Relaxed structures from a DFT study of In on Zn's site at the threading mixed (a+c) dislocation in ZnO (P63mc)

They can include metastable forms and reference structures, such as a clean host or a free molecule. Learned potentials proposed many of the starting structures, and made any amorphous part.

The host alone in the perfect supercell (336 O and 336 Zn atoms), relaxed in r2SCAN:
672
Lattice="17.7938 -19.6126 0 21.0291 19.6126 0 0 0 10.4225" pbc="T T T"
O 17.794 -17.745 1.966
O 16.176 -14.943 1.966
O 19.411 -14.943 1.966
O 22.647 -14.943 1.966
O 11.323 -12.141 1.966
O 14.559 -12.141 1.966
O 17.794 -12.141 1.966
O 21.029 -12.141 1.966
O 24.264 -12.141 1.966
O 9.706 -9.339 1.966
O 12.941 -9.339 1.966
O 16.176 -9.339 1.966
O 19.411 -9.339 1.966
O 22.647 -9.339 1.966
O 25.882 -9.339 1.966
O 8.088 -6.537 1.966
O 11.323 -6.538 1.966
O 14.559 -6.537 1.966
O 17.794 -6.537 1.966
O 21.029 -6.538 1.966
O 24.264 -6.538 1.966
O 27.5 -6.537 1.966
O 30.735 -6.537 1.966
O 6.471 -3.736 1.966
O 9.706 -3.736 1.966
O 12.941 -3.736 1.966
O 16.176 -3.736 1.966
O 19.411 -3.736 1.966
O 22.647 -3.736 1.966
O 25.882 -3.736 1.966
O 29.117 -3.736 1.966
O 32.352 -3.736 1.966
O 1.618 -0.934 1.966
O 4.853 -0.934 1.966
O 8.088 -0.934 1.966
O 11.323 -0.934 1.966
O 14.559 -0.934 1.966
O 17.794 -0.934 1.966
O 21.029 -0.934 1.966
O 24.264 -0.934 1.966
O 27.5 -0.934 1.966
O 30.735 -0.934 1.966
O 33.97 -0.934 1.966
O 37.205 -0.934 1.966
O 3.235 1.868 1.966
O 6.471 1.868 1.966
O 9.706 1.868 1.966
O 12.941 1.868 1.966
O 16.176 1.868 1.966
O 19.411 1.868 1.966
O 22.647 1.868 1.966
O 25.882 1.868 1.966
O 29.117 1.868 1.966
O 32.352 1.868 1.966
O 35.588 1.868 1.966
O 8.088 4.67 1.966
O 11.323 4.67 1.966
O 14.559 4.67 1.966
O 17.794 4.67 1.966
O 21.029 4.67 1.966
O 24.264 4.67 1.966
O 27.5 4.67 1.966
O 30.735 4.67 1.966
O 33.97 4.67 1.966
O 9.706 7.471 1.966
O 12.941 7.471 1.966
O 16.176 7.471 1.966
O 19.411 7.472 1.966
O 22.647 7.472 1.966
O 25.882 7.472 1.966
O 29.117 7.472 1.966
O 11.323 10.273 1.966
O 14.559 10.273 1.966
O 17.794 10.273 1.966
O 21.029 10.273 1.966
O 24.264 10.273 1.966
O 27.5 10.273 1.966
O 16.176 13.075 1.966
O 19.411 13.075 1.966
O 22.647 13.075 1.966
O 25.882 13.075 1.966
O 17.794 15.877 1.966
O 21.029 15.877 1.966
O 24.264 15.877 1.966
Zn 14.559 -15.877 2.594
Zn 17.794 -15.877 2.594
Zn 21.029 -15.877 2.594
Zn 12.941 -13.075 2.594
Zn 16.176 -13.075 2.594
Zn 19.411 -13.075 2.594
Zn 22.647 -13.075 2.594
Zn 11.323 -10.273 2.594
Zn 14.559 -10.273 2.594
Zn 17.794 -10.273 2.594
Zn 21.029 -10.273 2.594
Zn 24.264 -10.273 2.594
Zn 27.5 -10.273 2.594
Zn 9.706 -7.471 2.594
Zn 12.941 -7.471 2.594
Zn 16.176 -7.471 2.594
Zn 19.411 -7.471 2.594
Zn 22.647 -7.471 2.594
Zn 25.882 -7.471 2.594
Zn 29.117 -7.472 2.594
Zn 4.853 -4.67 2.594
Zn 8.088 -4.67 2.594
Zn 11.323 -4.67 2.594
Zn 14.559 -4.67 2.594
Zn 17.794 -4.67 2.594
Zn 21.029 -4.67 2.594
Zn 24.264 -4.67 2.594
Zn 27.5 -4.67 2.594
Zn 30.735 -4.67 2.594
Zn 3.235 -1.868 2.594
Zn 6.471 -1.868 2.594
Zn 9.706 -1.868 2.594
Zn 12.941 -1.868 2.594
Zn 16.176 -1.868 2.594
Zn 19.411 -1.868 2.594
Zn 22.647 -1.868 2.594
Zn 25.882 -1.868 2.594
Zn 29.117 -1.868 2.594
Zn 32.352 -1.868 2.594
Zn 35.588 -1.868 2.594
Zn 1.618 0.934 2.594
Zn 4.853 0.934 2.594
Zn 8.088 0.934 2.594
Zn 11.323 0.934 2.594
Zn 14.559 0.934 2.594
Zn 17.794 0.934 2.594
Zn 21.029 0.934 2.594
Zn 24.264 0.934 2.594
Zn 27.5 0.934 2.594
Zn 30.735 0.934 2.594
Zn 33.97 0.934 2.594
Zn 37.205 0.934 2.594
Zn 6.471 3.736 2.594
Zn 9.706 3.736 2.594
Zn 12.941 3.736 2.594
Zn 16.176 3.736 2.594
Zn 19.411 3.736 2.594
Zn 22.647 3.736 2.594
Zn 25.882 3.736 2.594
Zn 29.117 3.736 2.594
Zn 32.352 3.736 2.594
Zn 8.088 6.537 2.594
Zn 11.323 6.538 2.594
Zn 14.559 6.538 2.594
Zn 17.794 6.537 2.594
Zn 21.029 6.537 2.594
Zn 24.264 6.537 2.594
Zn 27.5 6.538 2.594
Zn 30.735 6.537 2.594
Zn 12.941 9.339 2.594
Zn 16.176 9.339 2.594
Zn 19.411 9.339 2.594
Zn 22.647 9.339 2.594
Zn 25.882 9.339 2.594
Zn 29.117 9.339 2.594
Zn 14.559 12.141 2.594
Zn 17.794 12.141 2.594
Zn 21.029 12.141 2.594
Zn 24.264 12.141 2.594
Zn 27.5 12.141 2.594
Zn 16.176 14.943 2.594
Zn 19.411 14.943 2.594
Zn 22.647 14.943 2.594
Zn 21.029 17.745 2.594
O 14.559 -15.877 4.572
O 17.794 -15.877 4.572
O 21.029 -15.877 4.572
O 12.941 -13.075 4.572
O 16.176 -13.075 4.572
O 19.411 -13.075 4.572
O 22.647 -13.075 4.572
O 11.323 -10.273 4.572
O 14.559 -10.273 4.572
O 17.794 -10.273 4.572
O 21.029 -10.273 4.572
O 24.264 -10.273 4.572
O 27.5 -10.273 4.572
O 9.706 -7.471 4.572
O 12.941 -7.471 4.572
O 16.176 -7.471 4.572
O 19.411 -7.471 4.572
O 22.647 -7.471 4.572
O 25.882 -7.471 4.572
O 29.117 -7.472 4.572
O 4.853 -4.67 4.572
O 8.088 -4.67 4.572
O 11.323 -4.67 4.572
O 14.559 -4.67 4.572
O 17.794 -4.67 4.572
O 21.029 -4.67 4.572
O 24.264 -4.67 4.572
O 27.5 -4.67 4.572
O 30.735 -4.67 4.572
O 3.235 -1.868 4.572
O 6.471 -1.868 4.572
O 9.706 -1.868 4.572
O 12.941 -1.868 4.572
O 16.176 -1.868 4.572
O 19.411 -1.868 4.572
O 22.647 -1.868 4.572
O 25.882 -1.868 4.572
O 29.117 -1.868 4.572
O 32.352 -1.868 4.572
O 35.588 -1.868 4.572
O 1.618 0.934 4.572
O 4.853 0.934 4.572
O 8.088 0.934 4.572
O 11.323 0.934 4.572
O 14.559 0.934 4.572
O 17.794 0.934 4.572
O 21.029 0.934 4.572
O 24.264 0.934 4.572
O 27.5 0.934 4.572
O 30.735 0.934 4.572
O 33.97 0.934 4.572
O 37.205 0.934 4.572
O 6.471 3.736 4.572
O 9.706 3.736 4.572
O 12.941 3.736 4.572
O 16.176 3.736 4.572
O 19.411 3.736 4.572
O 22.647 3.736 4.572
O 25.882 3.736 4.572
O 29.117 3.736 4.572
O 32.352 3.736 4.572
O 8.088 6.537 4.572
O 11.323 6.538 4.572
O 14.559 6.538 4.572
O 17.794 6.537 4.572
O 21.029 6.537 4.572
O 24.264 6.537 4.572
O 27.5 6.538 4.572
O 30.735 6.537 4.572
O 12.941 9.339 4.572
O 16.176 9.339 4.572
O 19.411 9.339 4.572
O 22.647 9.339 4.572
O 25.882 9.339 4.572
O 29.117 9.339 4.572
O 14.559 12.141 4.572
O 17.794 12.141 4.572
O 21.029 12.141 4.572
O 24.264 12.141 4.572
O 27.5 12.141 4.572
O 16.176 14.943 4.572
O 19.411 14.943 4.572
O 22.647 14.943 4.572
O 21.029 17.745 4.572
Zn 17.794 -17.745 5.199
Zn 16.176 -14.943 5.199
Zn 19.411 -14.943 5.199
Zn 22.647 -14.943 5.199
Zn 11.323 -12.141 5.199
Zn 14.559 -12.141 5.199
Zn 17.794 -12.141 5.199
Zn 21.029 -12.141 5.199
Zn 24.264 -12.141 5.199
Zn 9.706 -9.339 5.199
Zn 12.941 -9.339 5.199
Zn 16.176 -9.339 5.199
Zn 19.411 -9.339 5.199
Zn 22.647 -9.339 5.199
Zn 25.882 -9.339 5.199
Zn 8.088 -6.537 5.199
Zn 11.323 -6.538 5.199
Zn 14.559 -6.537 5.199
Zn 17.794 -6.537 5.199
Zn 21.029 -6.538 5.199
Zn 24.264 -6.538 5.199
Zn 27.5 -6.537 5.199
Zn 30.735 -6.537 5.199
Zn 6.471 -3.736 5.199
Zn 9.706 -3.736 5.199
Zn 12.941 -3.736 5.199
Zn 16.176 -3.736 5.199
Zn 19.411 -3.736 5.199
Zn 22.647 -3.736 5.199
Zn 25.882 -3.736 5.199
Zn 29.117 -3.736 5.199
Zn 32.352 -3.736 5.199
Zn 1.618 -0.934 5.199
Zn 4.853 -0.934 5.199
Zn 8.088 -0.934 5.199
Zn 11.323 -0.934 5.199
Zn 14.559 -0.934 5.199
Zn 17.794 -0.934 5.199
Zn 21.029 -0.934 5.199
Zn 24.264 -0.934 5.199
Zn 27.5 -0.934 5.199
Zn 30.735 -0.934 5.199
Zn 33.97 -0.934 5.199
Zn 37.205 -0.934 5.199
Zn 3.235 1.868 5.199
Zn 6.471 1.868 5.199
Zn 9.706 1.868 5.199
Zn 12.941 1.868 5.199
Zn 16.176 1.868 5.199
Zn 19.411 1.868 5.199
Zn 22.647 1.868 5.199
Zn 25.882 1.868 5.199
Zn 29.117 1.868 5.199
Zn 32.352 1.868 5.199
Zn 35.588 1.868 5.199
Zn 8.088 4.67 5.199
Zn 11.323 4.67 5.199
Zn 14.559 4.67 5.199
Zn 17.794 4.67 5.199
Zn 21.029 4.67 5.199
Zn 24.264 4.67 5.199
Zn 27.5 4.67 5.199
Zn 30.735 4.67 5.199
Zn 33.97 4.67 5.199
Zn 9.706 7.471 5.199
Zn 12.941 7.471 5.199
Zn 16.176 7.471 5.199
Zn 19.411 7.472 5.199
Zn 22.647 7.472 5.199
Zn 25.882 7.472 5.199
Zn 29.117 7.472 5.199
Zn 11.323 10.273 5.199
Zn 14.559 10.273 5.199
Zn 17.794 10.273 5.199
Zn 21.029 10.273 5.199
Zn 24.264 10.273 5.199
Zn 27.5 10.273 5.199
Zn 16.176 13.075 5.199
Zn 19.411 13.075 5.199
Zn 22.647 13.075 5.199
Zn 25.882 13.075 5.199
Zn 17.794 15.877 5.199
Zn 21.029 15.877 5.199
Zn 24.264 15.877 5.199
O 17.794 -17.745 7.178
O 16.176 -14.943 7.178
O 19.411 -14.943 7.178
O 22.647 -14.943 7.178
O 11.323 -12.141 7.178
O 14.559 -12.141 7.178
O 17.794 -12.141 7.178
O 21.029 -12.141 7.178
O 24.264 -12.141 7.178
O 9.706 -9.339 7.178
O 12.941 -9.339 7.178
O 16.176 -9.339 7.178
O 19.411 -9.339 7.178
O 22.647 -9.339 7.178
O 25.882 -9.339 7.178
O 8.088 -6.537 7.178
O 11.323 -6.538 7.178
O 14.559 -6.537 7.178
O 17.794 -6.537 7.178
O 21.029 -6.538 7.178
O 24.264 -6.538 7.178
O 27.5 -6.537 7.178
O 30.735 -6.537 7.178
O 6.471 -3.736 7.178
O 9.706 -3.736 7.178
O 12.941 -3.736 7.178
O 16.176 -3.736 7.178
O 19.411 -3.736 7.178
O 22.647 -3.736 7.178
O 25.882 -3.736 7.178
O 29.117 -3.736 7.178
O 32.352 -3.736 7.178
O 1.618 -0.934 7.178
O 4.853 -0.934 7.178
O 8.088 -0.934 7.178
O 11.323 -0.934 7.178
O 14.559 -0.934 7.178
O 17.794 -0.934 7.178
O 21.029 -0.934 7.178
O 24.264 -0.934 7.178
O 27.5 -0.934 7.178
O 30.735 -0.934 7.178
O 33.97 -0.934 7.178
O 37.205 -0.934 7.178
O 3.235 1.868 7.178
O 6.471 1.868 7.178
O 9.706 1.868 7.178
O 12.941 1.868 7.178
O 16.176 1.868 7.178
O 19.411 1.868 7.178
O 22.647 1.868 7.178
O 25.882 1.868 7.178
O 29.117 1.868 7.178
O 32.352 1.868 7.178
O 35.588 1.868 7.178
O 8.088 4.67 7.178
O 11.323 4.67 7.178
O 14.559 4.67 7.178
O 17.794 4.67 7.178
O 21.029 4.67 7.178
O 24.264 4.67 7.178
O 27.5 4.67 7.178
O 30.735 4.67 7.178
O 33.97 4.67 7.178
O 9.706 7.471 7.178
O 12.941 7.471 7.178
O 16.176 7.471 7.178
O 19.411 7.472 7.178
O 22.647 7.472 7.178
O 25.882 7.472 7.178
O 29.117 7.472 7.178
O 11.323 10.273 7.178
O 14.559 10.273 7.178
O 17.794 10.273 7.178
O 21.029 10.273 7.178
O 24.264 10.273 7.178
O 27.5 10.273 7.178
O 16.176 13.075 7.178
O 19.411 13.075 7.178
O 22.647 13.075 7.178
O 25.882 13.075 7.178
O 17.794 15.877 7.178
O 21.029 15.877 7.178
O 24.264 15.877 7.178
Zn 14.559 -15.877 7.805
Zn 17.794 -15.877 7.805
Zn 21.029 -15.877 7.805
Zn 12.941 -13.075 7.805
Zn 16.176 -13.075 7.805
Zn 19.411 -13.075 7.805
Zn 22.647 -13.075 7.805
Zn 11.323 -10.273 7.805
Zn 14.559 -10.273 7.805
Zn 17.794 -10.273 7.805
Zn 21.029 -10.273 7.805
Zn 24.264 -10.273 7.805
Zn 27.5 -10.273 7.805
Zn 9.706 -7.471 7.805
Zn 12.941 -7.471 7.805
Zn 16.176 -7.471 7.805
Zn 19.411 -7.471 7.805
Zn 22.647 -7.471 7.805
Zn 25.882 -7.471 7.805
Zn 29.117 -7.472 7.805
Zn 4.853 -4.67 7.805
Zn 8.088 -4.67 7.805
Zn 11.323 -4.67 7.805
Zn 14.559 -4.67 7.805
Zn 17.794 -4.67 7.805
Zn 21.029 -4.67 7.805
Zn 24.264 -4.67 7.805
Zn 27.5 -4.67 7.805
Zn 30.735 -4.67 7.805
Zn 3.235 -1.868 7.805
Zn 6.471 -1.868 7.805
Zn 9.706 -1.868 7.805
Zn 12.941 -1.868 7.805
Zn 16.176 -1.868 7.805
Zn 19.411 -1.868 7.805
Zn 22.647 -1.868 7.805
Zn 25.882 -1.868 7.805
Zn 29.117 -1.868 7.805
Zn 32.352 -1.868 7.805
Zn 35.588 -1.868 7.805
Zn 1.618 0.934 7.805
Zn 4.853 0.934 7.805
Zn 8.088 0.934 7.805
Zn 11.323 0.934 7.805
Zn 14.559 0.934 7.805
Zn 17.794 0.934 7.805
Zn 21.029 0.934 7.805
Zn 24.264 0.934 7.805
Zn 27.5 0.934 7.805
Zn 30.735 0.934 7.805
Zn 33.97 0.934 7.805
Zn 37.205 0.934 7.805
Zn 6.471 3.736 7.805
Zn 9.706 3.736 7.805
Zn 12.941 3.736 7.805
Zn 16.176 3.736 7.805
Zn 19.411 3.736 7.805
Zn 22.647 3.736 7.805
Zn 25.882 3.736 7.805
Zn 29.117 3.736 7.805
Zn 32.352 3.736 7.805
Zn 8.088 6.537 7.805
Zn 11.323 6.538 7.805
Zn 14.559 6.538 7.805
Zn 17.794 6.537 7.805
Zn 21.029 6.537 7.805
Zn 24.264 6.537 7.805
Zn 27.5 6.538 7.805
Zn 30.735 6.537 7.805
Zn 12.941 9.339 7.805
Zn 16.176 9.339 7.805
Zn 19.411 9.339 7.805
Zn 22.647 9.339 7.805
Zn 25.882 9.339 7.805
Zn 29.117 9.339 7.805
Zn 14.559 12.141 7.805
Zn 17.794 12.141 7.805
Zn 21.029 12.141 7.805
Zn 24.264 12.141 7.805
Zn 27.5 12.141 7.805
Zn 16.176 14.943 7.805
Zn 19.411 14.943 7.805
Zn 22.647 14.943 7.805
Zn 21.029 17.745 7.805
O 14.559 -15.877 9.783
O 17.794 -15.877 9.783
O 21.029 -15.877 9.783
O 12.941 -13.075 9.783
O 16.176 -13.075 9.783
O 19.411 -13.075 9.783
O 22.647 -13.075 9.783
O 11.323 -10.273 9.783
O 14.559 -10.273 9.783
O 17.794 -10.273 9.783
O 21.029 -10.273 9.783
O 24.264 -10.273 9.783
O 27.5 -10.273 9.783
O 9.706 -7.471 9.783
O 12.941 -7.471 9.783
O 16.176 -7.471 9.783
O 19.411 -7.471 9.783
O 22.647 -7.471 9.783
O 25.882 -7.471 9.783
O 29.117 -7.472 9.783
O 4.853 -4.67 9.783
O 8.088 -4.67 9.783
O 11.323 -4.67 9.783
O 14.559 -4.67 9.783
O 17.794 -4.67 9.783
O 21.029 -4.67 9.783
O 24.264 -4.67 9.783
O 27.5 -4.67 9.783
O 30.735 -4.67 9.783
O 3.235 -1.868 9.783
O 6.471 -1.868 9.783
O 9.706 -1.868 9.783
O 12.941 -1.868 9.783
O 16.176 -1.868 9.783
O 19.411 -1.868 9.783
O 22.647 -1.868 9.783
O 25.882 -1.868 9.783
O 29.117 -1.868 9.783
O 32.352 -1.868 9.783
O 35.588 -1.868 9.783
O 1.618 0.934 9.783
O 4.853 0.934 9.783
O 8.088 0.934 9.783
O 11.323 0.934 9.783
O 14.559 0.934 9.783
O 17.794 0.934 9.783
O 21.029 0.934 9.783
O 24.264 0.934 9.783
O 27.5 0.934 9.783
O 30.735 0.934 9.783
O 33.97 0.934 9.783
O 37.205 0.934 9.783
O 6.471 3.736 9.783
O 9.706 3.736 9.783
O 12.941 3.736 9.783
O 16.176 3.736 9.783
O 19.411 3.736 9.783
O 22.647 3.736 9.783
O 25.882 3.736 9.783
O 29.117 3.736 9.783
O 32.352 3.736 9.783
O 8.088 6.537 9.783
O 11.323 6.538 9.783
O 14.559 6.538 9.783
O 17.794 6.537 9.783
O 21.029 6.537 9.783
O 24.264 6.537 9.783
O 27.5 6.538 9.783
O 30.735 6.537 9.783
O 12.941 9.339 9.783
O 16.176 9.339 9.783
O 19.411 9.339 9.783
O 22.647 9.339 9.783
O 25.882 9.339 9.783
O 29.117 9.339 9.783
O 14.559 12.141 9.783
O 17.794 12.141 9.783
O 21.029 12.141 9.783
O 24.264 12.141 9.783
O 27.5 12.141 9.783
O 16.176 14.943 9.783
O 19.411 14.943 9.783
O 22.647 14.943 9.783
O 21.029 17.745 9.783
Zn 17.794 -17.745 10.41
Zn 16.176 -14.943 10.41
Zn 19.411 -14.943 10.41
Zn 22.647 -14.943 10.41
Zn 11.323 -12.141 10.41
Zn 14.559 -12.141 10.41
Zn 17.794 -12.141 10.41
Zn 21.029 -12.141 10.41
Zn 24.264 -12.141 10.41
Zn 9.706 -9.339 10.41
Zn 12.941 -9.339 10.41
Zn 16.176 -9.339 10.41
Zn 19.411 -9.339 10.41
Zn 22.647 -9.339 10.41
Zn 25.882 -9.339 10.41
Zn 8.088 -6.537 10.41
Zn 11.323 -6.538 10.41
Zn 14.559 -6.537 10.41
Zn 17.794 -6.537 10.41
Zn 21.029 -6.538 10.41
Zn 24.264 -6.538 10.41
Zn 27.5 -6.537 10.41
Zn 30.735 -6.537 10.41
Zn 6.471 -3.736 10.41
Zn 9.706 -3.736 10.41
Zn 12.941 -3.736 10.41
Zn 16.176 -3.736 10.41
Zn 19.411 -3.736 10.41
Zn 22.647 -3.736 10.41
Zn 25.882 -3.736 10.41
Zn 29.117 -3.736 10.41
Zn 32.352 -3.736 10.41
Zn 1.618 -0.934 10.41
Zn 4.853 -0.934 10.41
Zn 8.088 -0.934 10.41
Zn 11.323 -0.934 10.41
Zn 14.559 -0.934 10.41
Zn 17.794 -0.934 10.41
Zn 21.029 -0.934 10.41
Zn 24.264 -0.934 10.41
Zn 27.5 -0.934 10.41
Zn 30.735 -0.934 10.41
Zn 33.97 -0.934 10.41
Zn 37.205 -0.934 10.41
Zn 3.235 1.868 10.41
Zn 6.471 1.868 10.41
Zn 9.706 1.868 10.41
Zn 12.941 1.868 10.41
Zn 16.176 1.868 10.41
Zn 19.411 1.868 10.41
Zn 22.647 1.868 10.41
Zn 25.882 1.868 10.41
Zn 29.117 1.868 10.41
Zn 32.352 1.868 10.41
Zn 35.588 1.868 10.41
Zn 8.088 4.67 10.41
Zn 11.323 4.67 10.41
Zn 14.559 4.67 10.41
Zn 17.794 4.67 10.41
Zn 21.029 4.67 10.41
Zn 24.264 4.67 10.41
Zn 27.5 4.67 10.41
Zn 30.735 4.67 10.41
Zn 33.97 4.67 10.41
Zn 9.706 7.471 10.41
Zn 12.941 7.471 10.41
Zn 16.176 7.471 10.41
Zn 19.411 7.472 10.41
Zn 22.647 7.472 10.41
Zn 25.882 7.472 10.41
Zn 29.117 7.472 10.41
Zn 11.323 10.273 10.41
Zn 14.559 10.273 10.41
Zn 17.794 10.273 10.41
Zn 21.029 10.273 10.41
Zn 24.264 10.273 10.41
Zn 27.5 10.273 10.41
Zn 16.176 13.075 10.41
Zn 19.411 13.075 10.41
Zn 22.647 13.075 10.41
Zn 25.882 13.075 10.41
Zn 17.794 15.877 10.41
Zn 21.029 15.877 10.41
Zn 24.264 15.877 10.41
